Relaxed surfaces of Pt5BeTa (P4/mmm)

Miller indices refer to the conventional cell with roughly a = 3.9 Å, c = 6.7 Å. A slab's termination, or an adsorbate's site, needn't be the most stable one. Unless it was free, the lattice is the bulk crystal's, which may come from another functional.

A (001) slab (4 Be, 20 Pt and 4 Ta atoms), relaxed in r2SCAN:
28
Lattice="5.5427 0 0 0 5.5427 0 0 0 28.3584" pbc="T T F"
Be 0 0 7.911
Pt 1.418 1.418 8.875
Pt 4.125 1.418 8.875
Pt 1.418 4.125 8.875
Pt 4.125 4.125 8.875
Pt 0 0 10.781
Ta 2.771 0 10.814
Ta 0 2.771 10.814
Pt 2.771 2.771 10.865
Pt 1.379 1.379 12.783
Pt 4.163 1.379 12.783
Pt 1.379 4.163 12.783
Pt 4.163 4.163 12.783
Be 0 0 14.198
Be 2.771 2.771 14.161
Pt 1.392 1.392 15.576
Pt 4.151 1.392 15.576
Pt 1.392 4.151 15.576
Pt 4.151 4.151 15.576
Pt 0 0 17.493
Ta 2.771 0 17.545
Ta 0 2.771 17.545
Pt 2.771 2.771 17.578
Pt 1.354 1.354 19.484
Pt 4.189 1.354 19.484
Pt 1.354 4.189 19.484
Pt 4.189 4.189 19.484
Be 2.771 2.771 20.447

A (001) slab (2 Be, 10 Pt and 2 Ta atoms), relaxed in r2SCAN with the first 7 atoms held:
14
Lattice="3.9193 0 0 0 3.9193 0 0 0 26.9579" pbc="T T F"
Pt 0 0 10.815
Ta 1.96 1.96 10.815
Pt 1.96 0 12.779
Pt 0 1.96 12.779
Be 0 0 14.179
Pt 1.96 0 15.58
Pt 0 1.96 15.58
Be 0 0 7.744
Pt 1.96 0 8.823
Pt 0 1.96 8.823
Ta 1.96 1.96 17.516
Pt 0 0 17.587
Pt 1.96 0 19.428
Pt 0 1.96 19.428

A (112) slab (5 Be, 25 Pt and 5 Ta atoms), relaxed in r2SCAN:
35
Lattice="5.5427 0 0 0 8.718 0 0 0 23.8148" pbc="T T F"
Pt 1.361 2.853 7.461
Pt 4.182 2.853 7.461
Pt 0 5.17 7.472
Be 2.771 0.777 7.747
Ta 2.771 5.246 7.824
Pt 1.374 7.531 7.859
Pt 4.169 7.531 7.859
Pt 1.369 1.003 9.572
Pt 4.173 1.003 9.572
Ta 0 3.448 9.656
Pt 2.771 3.378 9.769
Be 0 7.789 9.775
Pt 1.378 5.807 9.996
Pt 4.165 5.807 9.996
Pt 1.38 8.005 11.737
Pt 4.162 8.005 11.737
Pt 0 1.67 11.907
Ta 2.771 1.67 11.907
Be 2.771 6.029 11.907
Pt 1.38 4.053 12.078
Pt 4.162 4.053 12.078
Pt 1.378 6.251 13.819
Pt 4.165 6.251 13.819
Be 0 4.269 14.04
Pt 2.771 8.68 14.046
Pt 1.369 2.338 14.243
Pt 4.173 2.338 14.243
Ta 0 8.61 14.158
Pt 1.374 4.528 15.956
Pt 4.169 4.528 15.956
Ta 2.771 6.813 15.991
Be 2.771 2.564 16.068
Pt 0 6.888 16.343
Pt 1.361 0.487 16.354
Pt 4.182 0.487 16.354

A (111) slab (8 Be, 40 Pt and 8 Ta atoms), relaxed in r2SCAN:
56
Lattice="5.5427 0 0 0 14.5551 0 0 0 25.1502" pbc="T T F"
Be 0 2.911 7.785
Pt 1.424 1.255 8.276
Pt 4.118 1.255 8.276
Pt 1.407 8.562 8.393
Pt 4.136 8.562 8.393
Pt 2.771 13.435 8.645
Pt 0 6.251 8.669
Ta 2.771 6.346 8.931
Ta 0 13.616 8.88
Pt 1.406 3.967 9.147
Pt 4.137 3.967 9.147
Pt 1.413 11.195 9.184
Pt 4.13 11.195 9.184
Be 2.771 2.135 9.981
Be 0 9.41 10.072
Pt 1.395 0.238 10.801
Pt 4.147 0.238 10.801
Pt 1.378 7.529 10.873
Pt 4.165 7.529 10.873
Ta 0 5.161 11.169
Pt 0 12.421 11.232
Ta 2.771 12.422 11.159
Pt 2.771 5.165 11.299
Pt 1.39 2.855 11.794
Pt 4.153 2.855 11.794
Pt 1.383 10.141 11.855
Pt 4.159 10.141 11.855
Be 0 0.997 12.534
Be 2.771 8.281 12.616
Pt 1.388 13.693 13.295
Pt 4.155 13.693 13.295
Pt 1.381 6.423 13.356
Pt 4.162 6.423 13.356
Pt 0 4.114 13.851
Pt 2.771 11.412 13.919
Ta 2.771 4.118 13.981
Ta 0 11.411 13.992
Pt 1.393 1.749 14.277
Pt 4.149 1.749 14.277
Pt 1.376 9.04 14.349
Pt 4.167 9.04 14.349
Be 2.771 14.423 15.078
Be 0 7.143 15.169
Pt 1.366 5.311 16.003
Pt 4.177 5.311 16.003
Pt 1.359 12.639 15.966
Pt 4.184 12.639 15.966
Ta 0 2.932 16.219
Ta 2.771 10.217 16.271
Pt 2.771 3.027 16.481
Pt 0 10.398 16.505
Pt 1.364 0.716 16.757
Pt 4.178 0.716 16.757
Pt 1.347 8.023 16.874
Pt 4.196 8.023 16.874
Be 2.771 6.368 17.366

A (113) slab (12 Be, 60 Pt and 12 Ta atoms), relaxed in r2SCAN:
84
Lattice="5.5427 0 0 0 21.3922 0 0 0 25.3612" pbc="T T F"
Pt 1.435 4.246 7.686
Pt 4.107 4.246 7.686
Pt 1.385 14.964 7.704
Pt 4.157 14.964 7.704
Be 0 2.493 7.785
Pt 2.771 6.505 8.18
Pt 0 17.157 8.161
Ta 0 6.467 8.548
Ta 2.771 17.175 8.574
Pt 1.395 8.69 9.043
Pt 4.148 8.69 9.043
Pt 1.371 19.361 9.026
Pt 4.172 19.361 9.026
Be 2.771 21.3 9.222
Be 0 10.621 9.296
Pt 1.416 1.866 9.365
Pt 4.127 1.866 9.365
Pt 1.397 12.608 9.412
Pt 4.146 12.608 9.412
Ta 0 14.972 9.948
Pt 0 4.176 10.036
Ta 2.771 4.265 9.958
Pt 2.771 14.877 10.026
Pt 1.395 6.523 10.772
Pt 4.148 6.523 10.772
Pt 1.375 17.229 10.791
Pt 4.168 17.229 10.791
Be 2.771 8.507 10.965
Be 0 19.221 10.969
Pt 1.381 21.15 11.135
Pt 4.161 21.15 11.135
Pt 1.399 10.445 11.159
Pt 4.144 10.445 11.159
Ta 0 2.061 11.789
Pt 2.771 2.054 11.827
Pt 0 12.734 11.798
Ta 2.771 12.764 11.784
Pt 1.39 4.359 12.432
Pt 4.153 4.359 12.432
Pt 1.379 15.063 12.433
Pt 4.163 15.063 12.433
Be 0 6.353 12.673
Be 2.771 17.044 12.689
Pt 1.392 8.333 12.929
Pt 4.151 8.333 12.929
Pt 1.382 19.038 12.93
Pt 4.161 19.038 12.93
Pt 0 21.342 13.535
Ta 0 10.632 13.578
Pt 2.771 10.663 13.563
Ta 2.771 21.336 13.572
Pt 1.39 2.247 14.226
Pt 4.153 2.247 14.226
Pt 1.373 12.952 14.202
Pt 4.17 12.952 14.202
Be 2.771 4.176 14.392
Be 0 14.889 14.396
Pt 1.397 6.167 14.571
Pt 4.146 6.167 14.571
Pt 1.376 16.874 14.589
Pt 4.167 16.874 14.589
Pt 0 8.52 15.335
Pt 2.771 19.22 15.325
Ta 2.771 8.424 15.414
Ta 0 19.132 15.404
Pt 1.375 10.789 15.949
Pt 4.168 10.789 15.949
Pt 1.356 0.138 15.997
Pt 4.187 0.138 15.997
Be 0 2.097 16.139
Be 2.771 12.776 16.065
Pt 1.4 4.036 16.335
Pt 4.142 4.036 16.335
Pt 1.377 14.706 16.319
Pt 4.166 14.706 16.319
Ta 0 6.222 16.788
Ta 2.771 16.929 16.813
Pt 2.771 6.24 17.2
Pt 0 16.892 17.181
Be 2.771 20.903 17.576
Pt 1.386 8.433 17.657
Pt 4.157 8.433 17.657
Pt 1.336 19.151 17.676
Pt 4.207 19.151 17.676
